Relaxed crystal structures

Mg2Ni2Al2O9 (P-3c1), relaxed in r2SCAN:
{"group": "P-3c1", "cell": {"a": 4.869, "c": 13.081}, "sites": [["Ni", "4c", 0, 0, 0.152], ["Al", "4d", "1/3", "2/3", 0.0169], ["Mg", "4d", "1/3", "2/3", 0.3141], ["O", "6f", 0.2787, 0, 0.25], ["O", "12g", 0.0162, 0.3536, 0.9188]]}

Hf2ON2 (P-3c1), relaxed in r2SCAN:
{"group": "P-3c1", "cell": {"a": 5.461, "c": 14.594}, "sites": [["Hf", "4c", 0, 0, 0.139], ["Hf", "4d", "1/3", "2/3", 0.0264], ["Hf", "4d", "1/3", "2/3", 0.3187], ["O", "6f", 0.2946, 0, 0.25], ["N", "12g", 0.0307, 0.3672, 0.913]]}

Co2Al4O9 (P-3), relaxed in r2SCAN:
{"group": "P-3", "cell": {"a": 4.756, "c": 12.988}, "sites": [["Co", "2d", "1/3", "2/3", 0.0121], ["Co", "2c", 0, 0, 0.1512], ["Al", "2c", 0, 0, 0.3511], ["Al", "2d", "1/3", "2/3", 0.5186], ["Al", "2d", "1/3", "2/3", 0.3146], ["Al", "2d", "1/3", "2/3", 0.8162], ["O", "6g", 0.3091, 0.0018, 0.251], ["O", "6g", 0.0272, 0.3647, 0.9157], ["O", "6g", 0.6395, 0.9732, 0.4165]]}

Co2Al4O9 (C2/m), relaxed in r2SCAN:
{"group": "C2/m", "cell": {"a": 11.713, "b": 8.745, "c": 5.626, "beta": 103.93}, "sites": [["Al", "4i", 0.0895, 0, 0.8009], ["Al", "8j", 0.0921, 0.3327, 0.8023], ["Al", "4i", 0.3423, 0, 0.6805], ["Co", "8j", 0.3396, 0.3336, 0.6701], ["O", "4i", 0.1653, 0, 0.1146], ["O", "8j", 0.1648, 0.3352, 0.1135], ["O", "4i", 0.4932, 0, 0.2538], ["O", "8j", 0.4929, 0.3326, 0.2516], ["O", "4i", 0.8274, 0, 0.4338], ["O", "8j", 0.8278, 0.3354, 0.435]]}
